Relaxed surfaces of Fe2Co13 (P-1)

Miller indices refer to the conventional cell with roughly a = 4.3 Å, b = 5.6 Å, c = 7.5 Å, alpha = 102.9°, beta = 106.5°, gamma = 97.7°. A slab's termination, or an adsorbate's site, needn't be the most stable one. Unless it was free, the lattice is the bulk crystal's, which may come from another functional.

A (-113) slab with Cl added as an adsorbate (ClCo65Fe10, net moment 147 μB), relaxed in r2SCAN with the first 45 atoms held:
76
Lattice="6.5734 0 0 -2.35 12.2666 0 0 0 22.338" pbc="T T F"
Fe 2.645 0.622 5.825
Co 0.047 3.902 5.844
Fe 2.727 12.015 5.816
Co 0.352 1.454 5.892
Co 4.655 2.262 5.856
Co 2.381 3.105 5.856
Co 4.262 4.748 5.864
Co 1.916 5.537 5.909
Co -0.439 6.328 5.928
Co 3.772 7.148 5.927
Co 1.406 7.961 5.927
Co -0.942 8.759 5.941
Co 3.274 9.552 5.958
Co 0.891 10.392 5.955
Co -1.483 11.183 5.959
Co 3.335 1.861 7.847
Fe 1.037 2.716 7.806
Fe 5.202 3.584 7.786
Co 2.862 4.42 7.831
Co 1.404 0.233 7.915
Co 5.642 1.037 7.87
Co 0.535 5.247 7.86
Co 4.747 6.081 7.87
Co 2.376 6.884 7.861
Co 0.016 7.686 7.884
Co 4.245 8.474 7.914
Co 1.866 9.279 7.927
Co -0.489 10.088 7.934
Co 3.736 10.882 7.935
Co 1.398 11.702 7.918
Co 0 0 9.919
Co 4.224 0.815 9.9
Co 1.899 1.614 9.894
Co -0.457 2.431 9.876
Co 3.75 3.235 9.869
Co 1.395 4.053 9.893
Co 5.636 4.877 9.898
Fe 3.308 5.708 9.906
Fe 0.915 6.559 9.932
Co -1.413 7.389 9.94
Co 2.829 8.213 9.945
Co 2.325 10.653 9.944
Co 0 11.452 9.938
Co 0.473 9.032 9.969
Co 4.681 9.836 9.962
Co 2.821 0.559 11.948
Co 0.489 1.369 11.923
Co 4.719 2.178 11.896
Co 2.356 2.99 11.905
Co -0.014 3.792 11.914
Co 2.797 12.02 11.94
Co 4.218 4.584 11.954
Co 1.858 5.381 11.967
Co -0.515 6.191 11.964
Co 3.711 7.021 11.977
Co 1.374 7.83 11.982
Fe 3.209 9.532 11.973
Co 0.889 10.395 12.035
Co -1.4 11.224 11.992
Fe -0.95 8.704 12.056
Co 5.669 1.092 13.873
Co 3.33 1.927 13.855
Co 0.947 2.735 13.878
Co 5.182 3.518 13.886
Co 2.824 4.321 13.902
Co 0.464 5.127 13.902
Co 4.682 5.953 13.912
Co 2.32 6.731 13.919
Co 1.874 9.129 13.916
Co 3.811 10.804 13.888
Co -0.024 7.538 13.967
Co 4.206 8.378 13.985
Fe 1.4 0.298 14.095
Co -0.452 9.96 14.133
Fe 1.549 11.653 14.098
Cl 0.041 11.434 15.913

A (-113) slab with Cl added as an adsorbate (ClCo65Fe10, net moment 146.9 μB), relaxed in r2SCAN with the first 45 atoms held:
76
Lattice="6.5734 0 0 -2.35 12.2666 0 0 0 22.338" pbc="T T F"
Fe 2.645 0.622 5.825
Co 0.047 3.902 5.844
Fe 2.727 12.015 5.816
Co 0.352 1.454 5.892
Co 4.655 2.262 5.856
Co 2.381 3.105 5.856
Co 4.262 4.748 5.864
Co 1.916 5.537 5.909
Co -0.439 6.328 5.928
Co 3.772 7.148 5.927
Co 1.406 7.961 5.927
Co -0.942 8.759 5.941
Co 3.274 9.552 5.958
Co 0.891 10.392 5.955
Co -1.483 11.183 5.959
Co 3.335 1.861 7.847
Fe 1.037 2.716 7.806
Fe 5.202 3.584 7.786
Co 2.862 4.42 7.831
Co 1.404 0.233 7.915
Co 5.642 1.037 7.87
Co 0.535 5.247 7.86
Co 4.747 6.081 7.87
Co 2.376 6.884 7.861
Co 0.016 7.686 7.884
Co 4.245 8.474 7.914
Co 1.866 9.279 7.927
Co -0.489 10.088 7.934
Co 3.736 10.882 7.935
Co 1.398 11.702 7.918
Co 0 0 9.919
Co 4.224 0.815 9.9
Co 1.899 1.614 9.894
Co -0.457 2.431 9.876
Co 3.75 3.235 9.869
Co 1.395 4.053 9.893
Co 5.636 4.877 9.898
Fe 3.308 5.708 9.906
Fe 0.915 6.559 9.932
Co -1.413 7.389 9.94
Co 2.829 8.213 9.945
Co 2.325 10.653 9.944
Co 0 11.452 9.938
Co 0.473 9.032 9.969
Co 4.681 9.836 9.962
Co 2.823 0.557 11.915
Co 4.726 2.171 11.915
Co 2.349 2.982 11.919
Co -0.008 3.785 11.929
Co 4.214 4.578 11.936
Co 2.834 12.038 11.926
Co 0.486 1.382 11.954
Co 1.856 5.384 11.966
Co -0.519 6.184 11.956
Co 3.691 7.016 11.976
Co 1.361 7.838 12.005
Fe -0.978 8.672 12.043
Fe 3.191 9.54 12.022
Co 0.895 10.392 11.975
Co -1.405 11.225 11.971
Co 3.355 1.886 13.847
Co 5.155 3.553 13.873
Co 2.826 4.322 13.895
Co 0.461 5.144 13.893
Co 4.678 5.958 13.902
Co 2.319 6.738 13.927
Co 3.852 10.784 13.913
Co 5.637 1.059 13.959
Co 0.971 2.776 13.956
Co -0.033 7.527 13.975
Co 4.181 8.363 13.991
Co 1.839 9.148 13.973
Co -0.441 9.987 13.964
Fe 1.553 11.62 13.969
Fe 1.504 0.218 14.071
Cl 0.481 1.418 15.815

A (-113) slab with S added as an adsorbate (Co65Fe10S, net moment 146.9 μB), relaxed in r2SCAN with the first 45 atoms held:
76
Lattice="6.5734 0 0 -2.35 12.2666 0 0 0 22.338" pbc="T T F"
Fe 2.645 0.622 5.825
Co 0.047 3.902 5.844
Fe 2.727 12.015 5.816
Co 0.352 1.454 5.892
Co 4.655 2.262 5.856
Co 2.381 3.105 5.856
Co 4.262 4.748 5.864
Co 1.916 5.537 5.909
Co -0.439 6.328 5.928
Co 3.772 7.148 5.927
Co 1.406 7.961 5.927
Co -0.942 8.759 5.941
Co 3.274 9.552 5.958
Co 0.891 10.392 5.955
Co -1.483 11.183 5.959
Co 3.335 1.861 7.847
Fe 1.037 2.716 7.806
Fe 5.202 3.584 7.786
Co 2.862 4.42 7.831
Co 1.404 0.233 7.915
Co 5.642 1.037 7.87
Co 0.535 5.247 7.86
Co 4.747 6.081 7.87
Co 2.376 6.884 7.861
Co 0.016 7.686 7.884
Co 4.245 8.474 7.914
Co 1.866 9.279 7.927
Co -0.489 10.088 7.934
Co 3.736 10.882 7.935
Co 1.398 11.702 7.918
Co 0 0 9.919
Co 4.224 0.815 9.9
Co 1.899 1.614 9.894
Co -0.457 2.431 9.876
Co 3.75 3.235 9.869
Co 1.395 4.053 9.893
Co 5.636 4.877 9.898
Fe 3.308 5.708 9.906
Fe 0.915 6.559 9.932
Co -1.413 7.389 9.94
Co 2.829 8.213 9.945
Co 2.325 10.653 9.944
Co 0 11.452 9.938
Co 0.473 9.032 9.969
Co 4.681 9.836 9.962
Co 2.829 0.559 11.938
Co 0.491 1.375 11.922
Co 4.716 2.176 11.904
Co 2.358 2.985 11.914
Co -0.017 3.792 11.915
Co 4.216 4.584 11.949
Co 2.809 12.023 11.939
Co 1.853 5.384 11.968
Co -0.52 6.19 11.966
Co 3.699 7.019 11.975
Co 1.363 7.843 11.993
Fe 3.196 9.536 12
Co 0.882 10.396 12.022
Co -1.405 11.226 11.976
Fe -0.971 8.697 12.055
Co 5.694 1.116 13.874
Co 3.335 1.929 13.878
Co 0.946 2.753 13.88
Co 5.175 3.529 13.888
Co 2.823 4.327 13.901
Co 0.462 5.132 13.907
Co 4.673 5.953 13.911
Co 2.309 6.739 13.92
Co 1.876 9.15 13.949
Co 3.869 10.816 13.902
Co -0.031 7.524 13.961
Co 4.189 8.363 13.987
Fe 1.429 0.313 14.073
Co -0.43 9.94 14.11
Fe 1.614 11.679 14.075
S 0.076 11.416 15.703

A (-113) slab with S added as an adsorbate (Co65Fe10S, net moment 146.9 μB), relaxed in r2SCAN with the first 45 atoms held:
76
Lattice="6.5734 0 0 -2.35 12.2666 0 0 0 22.338" pbc="T T F"
Fe 2.645 0.622 5.825
Co 0.047 3.902 5.844
Fe 2.727 12.015 5.816
Co 0.352 1.454 5.892
Co 4.655 2.262 5.856
Co 2.381 3.105 5.856
Co 4.262 4.748 5.864
Co 1.916 5.537 5.909
Co -0.439 6.328 5.928
Co 3.772 7.148 5.927
Co 1.406 7.961 5.927
Co -0.942 8.759 5.941
Co 3.274 9.552 5.958
Co 0.891 10.392 5.955
Co -1.483 11.183 5.959
Co 3.335 1.861 7.847
Fe 1.037 2.716 7.806
Fe 5.202 3.584 7.786
Co 2.862 4.42 7.831
Co 1.404 0.233 7.915
Co 5.642 1.037 7.87
Co 0.535 5.247 7.86
Co 4.747 6.081 7.87
Co 2.376 6.884 7.861
Co 0.016 7.686 7.884
Co 4.245 8.474 7.914
Co 1.866 9.279 7.927
Co -0.489 10.088 7.934
Co 3.736 10.882 7.935
Co 1.398 11.702 7.918
Co 0 0 9.919
Co 4.224 0.815 9.9
Co 1.899 1.614 9.894
Co -0.457 2.431 9.876
Co 3.75 3.235 9.869
Co 1.395 4.053 9.893
Co 5.636 4.877 9.898
Fe 3.308 5.708 9.906
Fe 0.915 6.559 9.932
Co -1.413 7.389 9.94
Co 2.829 8.213 9.945
Co 2.325 10.653 9.944
Co 0 11.452 9.938
Co 0.473 9.032 9.969
Co 4.681 9.836 9.962
Co 2.847 0.546 11.95
Co 0.488 1.383 11.898
Co 4.709 2.18 11.899
Co 2.354 2.982 11.915
Co -0.023 3.79 11.922
Co 4.202 4.582 11.947
Co -1.407 11.221 11.944
Co 2.828 12.019 11.944
Co 1.845 5.383 11.974
Co -0.525 6.178 11.959
Co 3.695 7.032 11.985
Co 1.373 7.851 11.989
Fe -0.965 8.667 12.014
Co 0.916 10.395 11.996
Fe 3.22 9.552 12.072
Co 5.662 1.12 13.864
Co 3.31 1.898 13.888
Co 0.933 2.743 13.879
Co 5.15 3.526 13.889
Co 2.806 4.318 13.909
Co 0.428 5.142 13.906
Co 4.631 5.957 13.906
Co 2.284 6.734 13.919
Co -0.488 10.015 13.919
Fe 1.438 0.294 13.99
Co -0.086 7.552 13.956
Co 1.758 9.128 14.048
Co 3.87 10.881 14.025
Co 4.136 8.387 14.08
Fe 1.505 11.667 14.133
S 2.618 10.271 15.689

A (-113) slab with S added as an adsorbate (Co65Fe10S, net moment 146.7 μB), relaxed in r2SCAN with the first 45 atoms held:
76
Lattice="6.5734 0 0 -2.35 12.2666 0 0 0 22.338" pbc="T T F"
Fe 2.645 0.622 5.825
Co 0.047 3.902 5.844
Fe 2.727 12.015 5.816
Co 0.352 1.454 5.892
Co 4.655 2.262 5.856
Co 2.381 3.105 5.856
Co 4.262 4.748 5.864
Co 1.916 5.537 5.909
Co -0.439 6.328 5.928
Co 3.772 7.148 5.927
Co 1.406 7.961 5.927
Co -0.942 8.759 5.941
Co 3.274 9.552 5.958
Co 0.891 10.392 5.955
Co -1.483 11.183 5.959
Co 3.335 1.861 7.847
Fe 1.037 2.716 7.806
Fe 5.202 3.584 7.786
Co 2.862 4.42 7.831
Co 1.404 0.233 7.915
Co 5.642 1.037 7.87
Co 0.535 5.247 7.86
Co 4.747 6.081 7.87
Co 2.376 6.884 7.861
Co 0.016 7.686 7.884
Co 4.245 8.474 7.914
Co 1.866 9.279 7.927
Co -0.489 10.088 7.934
Co 3.736 10.882 7.935
Co 1.398 11.702 7.918
Co 0 0 9.919
Co 4.224 0.815 9.9
Co 1.899 1.614 9.894
Co -0.457 2.431 9.876
Co 3.75 3.235 9.869
Co 1.395 4.053 9.893
Co 5.636 4.877 9.898
Fe 3.308 5.708 9.906
Fe 0.915 6.559 9.932
Co -1.413 7.389 9.94
Co 2.829 8.213 9.945
Co 2.325 10.653 9.944
Co 0 11.452 9.938
Co 0.473 9.032 9.969
Co 4.681 9.836 9.962
Co 2.833 0.563 11.911
Co 0.501 1.383 11.883
Co 4.716 2.167 11.939
Co 2.361 2.985 11.902
Co -0.023 3.791 11.92
Co 4.214 4.572 11.95
Co 2.817 12.022 11.925
Co 1.851 5.384 11.969
Co -0.527 6.185 11.962
Co 3.683 7.02 11.973
Co 1.352 7.843 12.006
Fe 3.175 9.537 12.018
Co 0.883 10.409 12.006
Co -1.428 11.222 11.953
Fe -0.988 8.684 12.052
Co 5.802 1.023 13.912
Co 3.271 1.868 13.925
Co 0.982 2.728 13.86
Co 2.808 4.347 13.898
Co 0.454 5.128 13.897
Co 4.671 5.95 13.897
Co 2.317 6.741 13.927
Co 3.902 10.769 13.928
Fe 1.521 0.207 13.982
Co 5.178 3.538 13.971
Co -0.032 7.522 13.978
Co 4.186 8.356 13.999
Co 1.859 9.164 13.985
Co -0.399 9.986 13.986
Fe 1.622 11.646 14.053
S 4.729 1.998 15.546
